Relaxed surfaces of TaTiVO6 (P42nm)

Miller indices refer to the conventional cell with roughly a = 4.6 Å, c = 9.1 Å. A slab's termination, or an adsorbate's site, needn't be the most stable one. Unless it was free, the lattice is the bulk crystal's, which may come from another functional.

A (110) slab with OH added as an adsorbate (HO73Ta12Ti12V12, net moment 3 μB), relaxed in r2SCAN+U with the first 36 atoms held:
110
Lattice="9.048 0 0 0 13.1538 0 0 0 24.1236" pbc="T T F"
O 7.454 0.031 6.247
O 7.456 6.544 6.248
O 4.568 0.031 6.292
O 4.571 6.544 6.294
O 1.506 6.583 6.297
O 1.503 13.147 6.297
V 5.893 0.005 7.294
O 3.069 2.023 7.318
O 8.989 2.047 7.327
O 6.029 2.057 7.338
O 6.031 4.518 7.336
O 8.993 4.526 7.323
O 3.07 4.555 7.322
V 5.897 6.57 7.295
O 3.151 8.559 7.293
O 6.029 8.626 7.324
O 8.921 8.592 7.309
O 6.029 11.103 7.322
O 8.919 11.136 7.308
O 3.147 11.171 7.296
Ta 8.925 6.583 7.377
Ta 8.922 13.144 7.376
Ti 2.902 6.591 7.456
V 1.502 9.863 7.472
Ti 2.899 13.14 7.457
V 1.492 3.287 7.573
Ti 7.57 9.863 7.636
Ta 4.518 3.29 7.675
Ti 7.572 3.286 7.68
Ta 4.512 9.867 7.674
O 4.54 0.01 8.819
O 7.59 0.011 8.827
O 1.524 6.585 8.803
O 4.541 6.566 8.82
O 7.591 6.563 8.826
O 1.523 13.144 8.803
O 1.448 3.289 9.44
O 4.555 3.29 9.494
O 7.567 3.287 9.475
O 1.533 9.862 9.531
O 4.505 9.865 9.512
O 7.59 9.863 9.466
Ta 4.521 0.003 10.81
Ti 7.57 0.014 10.824
O 3.052 1.319 10.796
O 6.062 1.302 10.8
O 9.014 1.327 10.797
Ti 2.969 3.291 10.82
V 6.075 3.288 10.805
O 9.007 5.248 10.795
O 3.045 5.261 10.796
O 6.063 5.275 10.8
V 1.514 6.584 10.809
Ta 4.524 6.574 10.81
Ti 7.574 6.564 10.819
O 3.081 7.933 10.813
O 6.059 7.882 10.789
O 9.023 7.898 10.799
Ta 0.064 9.868 10.828
Ti 2.939 9.863 10.831
V 6.07 9.866 10.781
O 3.08 11.798 10.807
O 6.065 11.848 10.788
O 9.022 11.828 10.805
V 1.519 13.145 10.813
Ta 0.107 3.286 10.872
O 4.564 3.288 12.112
O 7.57 3.29 12.136
O 7.565 9.848 12.115
O 1.525 9.863 12.099
O 4.532 9.882 12.072
O 1.46 3.29 12.188
O 1.534 0.012 12.804
O 4.557 0.008 12.782
O 7.591 0.005 12.761
O 1.502 6.554 12.802
O 4.55 6.56 12.782
O 7.587 6.576 12.766
Ta 4.516 3.29 13.945
Ta 4.503 9.87 13.915
Ti 7.569 9.857 13.947
Ti 7.572 3.282 13.972
Ti 2.89 6.565 14.143
Ti 2.921 0.008 14.166
Ta 8.951 0.001 14.233
V 1.505 3.286 14.193
Ta 8.916 6.564 14.243
O 3.1 8.573 14.166
O 6.042 11.099 14.246
O 8.97 11.112 14.184
O 3.157 1.977 14.334
O 6.039 2.05 14.291
O 8.92 2.009 14.307
O 6.029 4.527 14.302
O 3.147 4.601 14.319
O 8.915 4.558 14.331
V 5.877 6.578 14.331
O 6.02 8.63 14.26
O 8.91 8.596 14.285
O 3.154 11.176 14.277
V 5.91 13.146 14.318
V 1.495 9.865 14.408
O 1.495 6.604 15.312
O 4.547 6.616 15.32
O 1.507 13.143 15.311
O 4.592 13.14 15.322
O 7.471 13.107 15.348
O 7.435 6.588 15.361
O 1.591 9.813 16.204
H 1.09 9.105 16.628

A (110) slab with O added as an adsorbate (O73Ta12Ti12V12, net moment 4 μB), relaxed in r2SCAN+U with the first 36 atoms held:
109
Lattice="9.048 0 0 0 13.1538 0 0 0 24.1236" pbc="T T F"
O 7.454 0.031 6.247
O 7.456 6.544 6.248
O 4.568 0.031 6.292
O 4.571 6.544 6.294
O 1.506 6.583 6.297
O 1.503 13.147 6.297
V 5.893 0.005 7.294
O 3.069 2.023 7.318
O 8.989 2.047 7.327
O 6.029 2.057 7.338
O 6.031 4.518 7.336
O 8.993 4.526 7.323
O 3.07 4.555 7.322
V 5.897 6.57 7.295
O 3.151 8.559 7.293
O 6.029 8.626 7.324
O 8.921 8.592 7.309
O 6.029 11.103 7.322
O 8.919 11.136 7.308
O 3.147 11.171 7.296
Ta 8.925 6.583 7.377
Ta 8.922 13.144 7.376
Ti 2.902 6.591 7.456
V 1.502 9.863 7.472
Ti 2.899 13.14 7.457
V 1.492 3.287 7.573
Ti 7.57 9.863 7.636
Ta 4.518 3.29 7.675
Ti 7.572 3.286 7.68
Ta 4.512 9.867 7.674
O 4.54 0.01 8.819
O 7.59 0.011 8.827
O 1.524 6.585 8.803
O 4.541 6.566 8.82
O 7.591 6.563 8.826
O 1.523 13.144 8.803
O 1.447 3.288 9.442
O 4.555 3.288 9.495
O 7.566 3.289 9.476
O 1.526 9.865 9.513
O 4.513 9.865 9.511
O 7.582 9.866 9.466
Ta 4.521 0 10.809
Ti 7.572 0.01 10.82
O 3.05 1.317 10.799
O 6.061 1.3 10.808
O 9.007 1.328 10.799
Ti 2.969 3.29 10.822
V 6.075 3.289 10.807
O 9.01 5.249 10.8
O 3.051 5.258 10.8
O 6.061 5.276 10.809
V 1.516 6.585 10.812
Ta 4.521 6.578 10.808
Ti 7.573 6.567 10.821
O 3.078 7.93 10.799
O 6.061 7.883 10.792
O 9.019 7.9 10.798
Ta 0.072 9.865 10.828
Ti 2.93 9.866 10.818
V 6.07 9.866 10.786
O 3.081 11.799 10.8
O 6.062 11.847 10.792
O 9.02 11.832 10.799
V 1.515 13.145 10.811
Ta 0.107 3.288 10.873
O 4.564 3.288 12.114
O 7.569 3.288 12.138
O 1.534 9.865 12.058
O 4.52 9.864 12.078
O 7.57 9.865 12.127
O 1.459 3.288 12.189
O 1.521 0.012 12.805
O 1.52 6.566 12.805
O 4.542 6.588 12.786
O 7.596 6.591 12.766
O 4.543 13.144 12.786
O 7.596 13.14 12.766
Ta 4.516 3.29 13.946
Ta 4.496 9.867 13.918
Ti 7.57 3.287 13.973
Ti 7.587 9.863 13.953
Ti 2.903 0.011 14.159
Ta 8.937 0.004 14.24
V 1.503 3.29 14.195
Ti 2.903 6.569 14.158
Ta 8.936 6.571 14.241
O 3.153 1.976 14.324
O 6.033 2.047 14.293
O 8.917 2.011 14.316
O 6.034 4.529 14.295
O 3.151 4.603 14.321
O 8.913 4.566 14.317
V 5.891 6.588 14.324
O 3.088 8.592 14.28
O 6.024 8.636 14.251
O 8.98 8.622 14.258
O 3.087 11.139 14.279
O 6.025 11.094 14.252
O 8.979 11.109 14.257
V 5.893 13.143 14.325
V 1.496 9.866 14.688
O 1.502 6.579 15.313
O 4.567 6.608 15.32
O 4.569 13.122 15.321
O 1.503 13.151 15.313
O 7.451 6.617 15.351
O 7.453 13.116 15.351
O 1.497 9.866 16.25

A (110) slab with O2H added as an adsorbate (HO74Ta12Ti12V12, net moment 3 μB), relaxed in r2SCAN+U with the first 36 atoms held:
111
Lattice="9.048 0 0 0 13.1538 0 0 0 24.1236" pbc="T T F"
O 7.454 0.031 6.247
O 7.456 6.544 6.248
O 4.568 0.031 6.292
O 4.571 6.544 6.294
O 1.506 6.583 6.297
O 1.503 13.147 6.297
V 5.893 0.005 7.294
O 3.069 2.023 7.318
O 8.989 2.047 7.327
O 6.029 2.057 7.338
O 6.031 4.518 7.336
O 8.993 4.526 7.323
O 3.07 4.555 7.322
V 5.897 6.57 7.295
O 3.151 8.559 7.293
O 6.029 8.626 7.324
O 8.921 8.592 7.309
O 6.029 11.103 7.322
O 8.919 11.136 7.308
O 3.147 11.171 7.296
Ta 8.925 6.583 7.377
Ta 8.922 13.144 7.376
Ti 2.902 6.591 7.456
V 1.502 9.863 7.472
Ti 2.899 13.14 7.457
V 1.492 3.287 7.573
Ti 7.57 9.863 7.636
Ta 4.518 3.29 7.675
Ti 7.572 3.286 7.68
Ta 4.512 9.867 7.674
O 4.54 0.01 8.819
O 7.59 0.011 8.827
O 1.524 6.585 8.803
O 4.541 6.566 8.82
O 7.591 6.563 8.826
O 1.523 13.144 8.803
O 1.449 3.285 9.441
O 4.555 3.285 9.494
O 7.568 3.292 9.475
O 1.529 9.869 9.539
O 4.501 9.867 9.512
O 7.596 9.868 9.467
Ta 4.524 0.004 10.807
Ti 7.573 0.013 10.812
O 3.046 1.315 10.792
O 6.064 1.301 10.8
O 9.003 1.329 10.791
Ti 2.97 3.291 10.821
V 6.075 3.29 10.805
O 9.02 5.249 10.797
O 3.056 5.256 10.795
O 6.058 5.273 10.799
V 1.523 6.585 10.814
Ta 4.524 6.576 10.808
Ti 7.571 6.563 10.828
O 3.076 7.931 10.803
O 6.067 7.881 10.785
O 9.021 7.903 10.812
Ta 0.061 9.861 10.842
Ti 2.935 9.867 10.836
V 6.07 9.865 10.776
O 3.084 11.797 10.818
O 6.058 11.85 10.788
O 9.026 11.835 10.805
V 1.513 13.147 10.804
Ta 0.109 3.291 10.87
O 4.564 3.289 12.114
O 7.571 3.283 12.134
O 4.534 9.833 12.066
O 1.526 9.864 12.114
O 7.557 9.897 12.114
O 1.461 3.284 12.187
O 1.506 0.04 12.798
O 4.549 0.023 12.785
O 7.589 0.002 12.768
O 1.549 6.565 12.802
O 4.551 6.582 12.782
O 7.58 6.551 12.755
Ta 4.517 3.293 13.947
Ta 4.513 9.867 13.909
Ti 7.572 3.291 13.97
Ti 7.583 9.857 13.951
Ti 2.897 0.016 14.122
O 8.969 8.599 14.09
O 3.114 11.168 14.124
Ta 8.911 0.017 14.233
V 1.51 3.296 14.19
Ti 2.93 6.584 14.172
Ta 8.957 6.571 14.224
O 6.051 8.628 14.236
O 3.151 1.977 14.323
O 6.03 2.049 14.305
O 8.925 2.019 14.331
O 6.045 4.524 14.291
O 3.159 4.604 14.334
O 8.919 4.563 14.298
V 5.919 6.586 14.31
O 3.159 8.572 14.338
O 6.017 11.099 14.266
O 8.921 11.139 14.284
V 5.877 13.152 14.337
V 1.49 9.877 14.457
O 1.505 6.574 15.306
O 4.602 6.584 15.317
O 7.479 6.629 15.34
O 1.501 13.111 15.311
O 4.548 13.114 15.325
O 7.441 13.145 15.364
O 1 9.412 16.243
O 1.901 10.522 16.362
H 1.34 11.31 16.506

A (110) slab with O2H added as an adsorbate (HO74Ta12Ti12V12, net moment 3 μB), relaxed in r2SCAN+U with the first 36 atoms held:
111
Lattice="9.048 0 0 0 13.1538 0 0 0 24.1236" pbc="T T F"
O 7.454 0.031 6.247
O 7.456 6.544 6.248
O 4.568 0.031 6.292
O 4.571 6.544 6.294
O 1.506 6.583 6.297
O 1.503 13.147 6.297
V 5.893 0.005 7.294
O 3.069 2.023 7.318
O 8.989 2.047 7.327
O 6.029 2.057 7.338
O 6.031 4.518 7.336
O 8.993 4.526 7.323
O 3.07 4.555 7.322
V 5.897 6.57 7.295
O 3.151 8.559 7.293
O 6.029 8.626 7.324
O 8.921 8.592 7.309
O 6.029 11.103 7.322
O 8.919 11.136 7.308
O 3.147 11.171 7.296
Ta 8.925 6.583 7.377
Ta 8.922 13.144 7.376
Ti 2.902 6.591 7.456
V 1.502 9.863 7.472
Ti 2.899 13.14 7.457
V 1.492 3.287 7.573
Ti 7.57 9.863 7.636
Ta 4.518 3.29 7.675
Ti 7.572 3.286 7.68
Ta 4.512 9.867 7.674
O 4.54 0.01 8.819
O 7.59 0.011 8.827
O 1.524 6.585 8.803
O 4.541 6.566 8.82
O 7.591 6.563 8.826
O 1.523 13.144 8.803
O 1.448 3.287 9.441
O 4.558 3.289 9.493
O 7.569 3.291 9.475
O 1.565 9.868 9.538
O 4.501 9.866 9.516
O 7.573 9.866 9.468
Ta 4.528 0.009 10.805
Ti 7.573 0.011 10.821
O 3.049 1.318 10.788
O 6.071 1.304 10.791
O 9.002 1.33 10.786
Ti 2.971 3.291 10.818
V 6.082 3.29 10.804
O 9.009 5.247 10.791
O 3.049 5.258 10.79
O 6.072 5.273 10.795
V 1.516 6.582 10.806
Ta 4.526 6.574 10.808
Ti 7.572 6.563 10.82
O 3.083 7.932 10.83
O 6.065 7.878 10.79
O 9.025 7.9 10.783
Ta 0.076 9.862 10.782
V 6.066 9.864 10.809
O 3.085 11.802 10.834
O 9.024 11.831 10.787
O 6.063 11.852 10.793
V 1.51 13.15 10.797
Ta 0.108 3.288 10.875
Ti 2.978 9.869 10.884
O 4.573 3.288 12.107
O 7.576 3.285 12.146
O 1.499 9.862 12.099
O 4.567 9.858 12.105
O 7.596 9.865 12.125
O 1.462 3.286 12.189
O 1.483 0.07 12.779
O 4.578 0.062 12.775
O 1.504 6.528 12.791
O 4.572 6.526 12.773
O 7.606 6.587 12.766
O 7.597 13.146 12.772
Ta 4.527 3.288 13.94
Ti 7.583 9.857 13.943
O 3.082 11.206 13.937
Ti 7.581 3.286 13.985
Ta 4.488 9.87 13.999
Ti 2.895 0.031 14.077
Ti 2.905 6.545 14.122
O 3.103 8.534 14.051
V 1.503 3.287 14.196
Ta 8.94 6.578 14.243
O 6.044 8.629 14.239
Ta 8.934 13.149 14.243
O 3.159 1.98 14.316
O 6.033 2.043 14.319
O 8.919 2.009 14.344
O 6.041 4.525 14.306
O 3.156 4.589 14.325
O 8.918 4.565 14.333
V 5.896 6.584 14.321
O 8.996 8.621 14.267
V 1.571 9.875 14.289
O 6.046 11.094 14.267
O 8.975 11.117 14.262
V 5.89 13.145 14.335
O 1.523 6.593 15.298
O 4.561 6.628 15.304
O 1.53 13.117 15.281
O 4.542 13.056 15.31
O 7.455 6.616 15.353
O 7.447 13.12 15.36
O 2.088 9.995 16.055
O 3.58 9.982 16.165
H 3.71 10.839 16.605

A (110) slab with OH added as an adsorbate (HO73Ta12Ti12V12, net moment 3 μB), relaxed in r2SCAN+U with the first 36 atoms held:
110
Lattice="9.048 0 0 0 13.1538 0 0 0 24.1236" pbc="T T F"
O 7.454 0.031 6.247
O 7.456 6.544 6.248
O 4.568 0.031 6.292
O 4.571 6.544 6.294
O 1.506 6.583 6.297
O 1.503 13.147 6.297
V 5.893 0.005 7.294
O 3.069 2.023 7.318
O 8.989 2.047 7.327
O 6.029 2.057 7.338
O 6.031 4.518 7.336
O 8.993 4.526 7.323
O 3.07 4.555 7.322
V 5.897 6.57 7.295
O 3.151 8.559 7.293
O 6.029 8.626 7.324
O 8.921 8.592 7.309
O 6.029 11.103 7.322
O 8.919 11.136 7.308
O 3.147 11.171 7.296
Ta 8.925 6.583 7.377
Ta 8.922 13.144 7.376
Ti 2.902 6.591 7.456
V 1.502 9.863 7.472
Ti 2.899 13.14 7.457
V 1.492 3.287 7.573
Ti 7.57 9.863 7.636
Ta 4.518 3.29 7.675
Ti 7.572 3.286 7.68
Ta 4.512 9.867 7.674
O 4.54 0.01 8.819
O 7.59 0.011 8.827
O 1.524 6.585 8.803
O 4.541 6.566 8.82
O 7.591 6.563 8.826
O 1.523 13.144 8.803
O 1.451 3.287 9.44
O 4.561 3.287 9.494
O 7.57 3.289 9.476
O 1.586 9.863 9.511
O 4.518 9.862 9.526
O 7.557 9.866 9.473
Ta 0.111 9.866 10.66
Ta 4.529 0.004 10.808
Ti 7.579 0.008 10.825
O 3.052 1.318 10.789
O 6.07 1.302 10.802
O 9.012 1.33 10.793
Ti 2.972 3.29 10.821
V 6.081 3.288 10.806
O 9.015 5.249 10.788
O 3.054 5.256 10.787
O 6.069 5.274 10.799
V 1.52 6.584 10.799
Ta 4.528 6.571 10.803
Ti 7.578 6.567 10.825
O 3.079 7.927 10.832
O 6.066 7.874 10.8
O 9.032 7.905 10.782
O 3.087 11.797 10.832
O 9.039 11.831 10.777
O 6.066 11.854 10.8
V 1.523 13.145 10.803
Ta 0.114 3.287 10.875
V 6.051 9.864 10.869
Ti 3.132 9.865 10.977
O 4.568 3.292 12.115
O 7.577 3.292 12.141
O 1.511 9.874 12.082
O 7.633 9.877 12.083
O 1.466 3.291 12.192
O 4.542 9.856 12.177
O 1.525 0.025 12.798
O 4.553 0.036 12.782
O 7.609 0.001 12.763
O 1.514 6.541 12.793
O 4.553 6.534 12.78
O 7.607 6.565 12.764
Ta 4.528 3.301 13.948
Ti 7.566 9.861 13.87
Ti 7.585 3.287 13.977
V 1.497 9.867 13.966
Ti 2.919 0.02 14.138
Ti 2.91 6.584 14.115
O 3.03 8.579 14.114
O 6.091 8.614 14.121
Ta 8.957 0 14.241
V 1.519 3.294 14.2
Ta 8.95 6.572 14.244
O 9.01 8.623 14.217
O 6.078 11.114 14.173
O 9.02 11.108 14.233
O 3.054 11.156 14.189
O 3.173 1.982 14.339
O 8.93 2.013 14.321
O 6.046 2.052 14.304
O 6.045 4.539 14.31
O 3.169 4.61 14.338
O 8.925 4.568 14.338
V 5.908 6.598 14.293
Ta 4.526 9.874 14.332
V 5.912 13.146 14.304
O 1.523 6.603 15.305
O 7.463 6.646 15.347
O 4.586 6.693 15.303
O 1.524 13.149 15.312
O 4.589 13.08 15.304
O 7.469 13.103 15.343
O 4.529 9.69 16.207
H 4.622 8.889 16.726

A (110) slab with OH added as an adsorbate (HO73Ta12Ti12V12, net moment 1 μB), relaxed in r2SCAN+U with the first 36 atoms held:
110
Lattice="9.048 0 0 0 13.1538 0 0 0 24.1236" pbc="T T F"
O 7.454 0.031 6.247
O 7.456 6.544 6.248
O 4.568 0.031 6.292
O 4.571 6.544 6.294
O 1.506 6.583 6.297
O 1.503 13.147 6.297
V 5.893 0.005 7.294
O 3.069 2.023 7.318
O 8.989 2.047 7.327
O 6.029 2.057 7.338
O 6.031 4.518 7.336
O 8.993 4.526 7.323
O 3.07 4.555 7.322
V 5.897 6.57 7.295
O 3.151 8.559 7.293
O 6.029 8.626 7.324
O 8.921 8.592 7.309
O 6.029 11.103 7.322
O 8.919 11.136 7.308
O 3.147 11.171 7.296
Ta 8.925 6.583 7.377
Ta 8.922 13.144 7.376
Ti 2.902 6.591 7.456
V 1.502 9.863 7.472
Ti 2.899 13.14 7.457
V 1.492 3.287 7.573
Ti 7.57 9.863 7.636
Ta 4.518 3.29 7.675
Ti 7.572 3.286 7.68
Ta 4.512 9.867 7.674
O 4.54 0.01 8.819
O 7.59 0.011 8.827
O 1.524 6.585 8.803
O 4.541 6.566 8.82
O 7.591 6.563 8.826
O 1.523 13.144 8.803
O 1.512 3.287 9.487
O 4.518 3.287 9.503
O 7.586 3.287 9.481
O 1.579 9.862 9.501
O 4.502 9.862 9.521
O 7.555 9.865 9.465
Ta 0.126 9.864 10.692
V 1.524 0 10.806
Ta 4.532 0.001 10.813
O 6.067 1.321 10.786
O 9.035 1.341 10.788
O 3.067 1.361 10.775
Ti 2.967 3.29 10.817
V 6.066 3.287 10.809
O 3.069 5.211 10.772
O 9.036 5.235 10.783
O 6.068 5.253 10.781
V 1.521 6.572 10.801
Ta 4.534 6.576 10.809
Ti 7.58 6.59 10.836
O 3.072 7.899 10.83
O 6.064 7.862 10.796
O 9.023 7.893 10.775
O 3.078 11.823 10.828
O 9.028 11.838 10.771
O 6.064 11.865 10.795
Ti 7.578 13.134 10.836
Ta 0.028 3.284 10.873
V 6.043 9.864 10.852
Ti 3.092 9.865 11.001
O 1.552 3.289 12.078
O 4.508 3.29 12.077
O 7.575 3.291 12.143
O 1.507 9.87 12.066
O 7.619 9.874 12.063
O 4.541 9.859 12.152
O 7.605 0.028 12.744
O 7.601 6.539 12.747
O 1.518 0.038 12.789
O 4.556 0.06 12.77
O 1.507 6.523 12.783
O 4.56 6.5 12.767
Ta 4.513 3.295 13.936
Ti 7.55 9.863 13.861
Ti 7.585 3.286 14.009
V 1.506 3.291 14.147
Ti 2.908 6.599 14.111
O 3.102 8.522 14.085
O 6.082 8.598 14.12
V 1.5 9.865 14.068
Ti 2.914 13.144 14.137
Ta 8.944 6.602 14.242
O 8.941 8.594 14.227
O 6.07 11.121 14.163
O 8.94 11.138 14.241
O 3.114 11.198 14.17
Ta 8.945 13.123 14.241
O 3.159 1.99 14.314
O 8.924 2.02 14.291
O 6.033 2.056 14.29
O 6.03 4.53 14.296
O 3.161 4.595 14.321
O 8.921 4.559 14.307
V 5.899 6.581 14.298
Ta 4.516 9.86 14.322
V 5.899 13.151 14.307
O 1.514 6.598 15.299
O 7.452 6.6 15.345
O 4.583 6.655 15.305
O 4.578 13.115 15.307
O 7.456 13.143 15.343
O 1.511 13.152 15.306
O 4.514 9.716 16.204
H 4.627 8.943 16.761

A (110) slab with OH added as an adsorbate (HO73Ta12Ti12V12, net moment 1 μB), relaxed in r2SCAN+U with the first 36 atoms held:
110
Lattice="9.048 0 0 0 13.1538 0 0 0 24.1236" pbc="T T F"
O 7.454 0.031 6.247
O 7.456 6.544 6.248
O 4.568 0.031 6.292
O 4.571 6.544 6.294
O 1.506 6.583 6.297
O 1.503 13.147 6.297
V 5.893 0.005 7.294
O 3.069 2.023 7.318
O 8.989 2.047 7.327
O 6.029 2.057 7.338
O 6.031 4.518 7.336
O 8.993 4.526 7.323
O 3.07 4.555 7.322
V 5.897 6.57 7.295
O 3.151 8.559 7.293
O 6.029 8.626 7.324
O 8.921 8.592 7.309
O 6.029 11.103 7.322
O 8.919 11.136 7.308
O 3.147 11.171 7.296
Ta 8.925 6.583 7.377
Ta 8.922 13.144 7.376
Ti 2.902 6.591 7.456
V 1.502 9.863 7.472
Ti 2.899 13.14 7.457
V 1.492 3.287 7.573
Ti 7.57 9.863 7.636
Ta 4.518 3.29 7.675
Ti 7.572 3.286 7.68
Ta 4.512 9.867 7.674
O 4.54 0.01 8.819
O 7.59 0.011 8.827
O 1.524 6.585 8.803
O 4.541 6.566 8.82
O 7.591 6.563 8.826
O 1.523 13.144 8.803
O 1.457 3.287 9.443
O 4.555 3.287 9.495
O 7.58 3.288 9.479
O 1.579 9.863 9.503
O 4.505 9.862 9.522
O 7.559 9.865 9.469
Ta 0.132 9.864 10.694
Ta 4.525 0.007 10.801
O 3.047 1.328 10.79
O 6.068 1.313 10.792
O 9.015 1.339 10.794
Ti 2.975 3.29 10.825
V 6.082 3.287 10.802
O 3.049 5.245 10.788
O 9.015 5.237 10.789
O 6.07 5.262 10.788
V 1.518 6.581 10.795
Ta 4.527 6.571 10.796
Ti 7.577 6.572 10.823
O 3.085 7.912 10.837
O 6.064 7.863 10.808
O 9.023 7.892 10.783
O 3.09 11.81 10.836
O 9.027 11.84 10.778
O 6.065 11.865 10.806
V 1.519 13.145 10.799
Ti 7.573 13.151 10.821
Ta 0.111 3.284 10.858
V 6.048 9.864 10.854
Ti 3.101 9.864 11.007
O 4.573 3.291 12.12
O 1.51 9.871 12.07
O 7.623 9.873 12.079
O 1.469 3.29 12.204
O 7.576 3.291 12.153
O 4.553 9.859 12.167
O 1.516 0.024 12.792
O 7.605 0.04 12.765
O 4.554 0.074 12.78
O 1.506 6.539 12.786
O 4.557 6.488 12.779
O 7.603 6.529 12.766
Ta 4.535 3.296 13.944
Ti 7.553 9.864 13.868
Ti 7.588 3.287 13.968
Ti 2.93 6.622 14.09
O 3.109 8.523 14.091
O 6.092 8.599 14.146
V 1.509 9.867 14.083
Ti 2.924 13.128 14.116
V 1.505 3.293 14.168
Ta 8.965 6.619 14.233
O 8.944 8.591 14.246
O 6.078 11.127 14.183
O 3.123 11.205 14.174
Ta 8.957 13.109 14.235
V 5.915 0.003 14.301
O 3.081 2.039 14.29
O 6.046 2.062 14.288
O 9.007 2.056 14.289
O 3.08 4.544 14.296
O 6.046 4.522 14.298
O 9.006 4.525 14.301
V 5.923 6.581 14.293
Ta 4.526 9.867 14.32
O 8.942 11.141 14.263
O 1.526 0.003 15.299
O 4.582 0.003 15.295
O 7.47 0.028 15.343
O 1.533 6.594 15.291
O 4.588 6.614 15.295
O 7.473 6.564 15.343
O 4.497 9.724 16.204
H 4.593 8.951 16.765

A (110) slab with OH added as an adsorbate (HO73Ta12Ti12V12, net moment 3 μB), relaxed in r2SCAN+U with the first 36 atoms held:
110
Lattice="9.048 0 0 0 13.1538 0 0 0 24.1236" pbc="T T F"
O 7.454 0.031 6.247
O 7.456 6.544 6.248
O 4.568 0.031 6.292
O 4.571 6.544 6.294
O 1.506 6.583 6.297
O 1.503 13.147 6.297
V 5.893 0.005 7.294
O 3.069 2.023 7.318
O 8.989 2.047 7.327
O 6.029 2.057 7.338
O 6.031 4.518 7.336
O 8.993 4.526 7.323
O 3.07 4.555 7.322
V 5.897 6.57 7.295
O 3.151 8.559 7.293
O 6.029 8.626 7.324
O 8.921 8.592 7.309
O 6.029 11.103 7.322
O 8.919 11.136 7.308
O 3.147 11.171 7.296
Ta 8.925 6.583 7.377
Ta 8.922 13.144 7.376
Ti 2.902 6.591 7.456
V 1.502 9.863 7.472
Ti 2.899 13.14 7.457
V 1.492 3.287 7.573
Ti 7.57 9.863 7.636
Ta 4.518 3.29 7.675
Ti 7.572 3.286 7.68
Ta 4.512 9.867 7.674
O 4.54 0.01 8.819
O 7.59 0.011 8.827
O 1.524 6.585 8.803
O 4.541 6.566 8.82
O 7.591 6.563 8.826
O 1.523 13.144 8.803
O 1.451 3.286 9.44
O 4.56 3.286 9.494
O 7.57 3.288 9.475
O 1.587 9.863 9.512
O 4.517 9.862 9.526
O 7.555 9.866 9.473
Ta 0.108 9.865 10.661
Ta 4.529 0.004 10.808
Ti 7.578 0.007 10.825
O 3.051 1.317 10.79
O 6.07 1.302 10.801
O 9.012 1.329 10.794
Ti 2.973 3.289 10.82
V 6.081 3.288 10.806
O 9.015 5.247 10.788
O 3.053 5.254 10.787
O 6.069 5.273 10.798
V 1.52 6.583 10.799
Ta 4.527 6.571 10.804
Ti 7.578 6.567 10.824
O 3.078 7.925 10.83
O 6.066 7.874 10.801
O 9.031 7.904 10.779
O 3.086 11.798 10.831
O 9.038 11.83 10.775
O 6.065 11.853 10.801
V 1.522 13.144 10.804
Ta 0.112 3.286 10.874
V 6.048 9.864 10.873
Ti 3.127 9.864 10.973
O 4.57 3.291 12.113
O 7.577 3.291 12.141
O 1.511 9.872 12.081
O 7.635 9.874 12.083
O 1.466 3.291 12.19
O 4.538 9.854 12.177
O 1.525 0.024 12.799
O 4.553 0.038 12.781
O 7.612 0.003 12.763
O 1.514 6.54 12.794
O 4.55 6.533 12.778
O 7.608 6.56 12.763
Ta 4.527 3.299 13.946
Ti 7.563 9.856 13.871
Ti 7.581 3.284 13.977
V 1.494 9.866 13.97
Ti 2.918 0.021 14.136
Ti 2.908 6.58 14.117
O 3.026 8.578 14.128
O 6.089 8.612 14.12
Ta 8.954 0.001 14.242
V 1.515 3.293 14.198
Ta 8.946 6.568 14.245
O 9.007 8.619 14.221
O 6.078 11.114 14.169
O 9.019 11.106 14.239
O 3.053 11.156 14.189
O 3.169 1.982 14.334
O 8.927 2.012 14.319
O 6.045 2.05 14.304
O 6.043 4.536 14.308
O 3.167 4.607 14.336
O 8.922 4.564 14.339
V 5.905 6.596 14.293
Ta 4.523 9.874 14.331
V 5.91 13.143 14.305
O 1.523 0.003 15.31
O 1.52 6.59 15.306
O 7.459 6.643 15.349
O 4.583 6.687 15.301
O 4.584 13.081 15.302
O 7.468 13.101 15.347
O 4.541 9.712 16.205
H 4.661 8.959 16.787
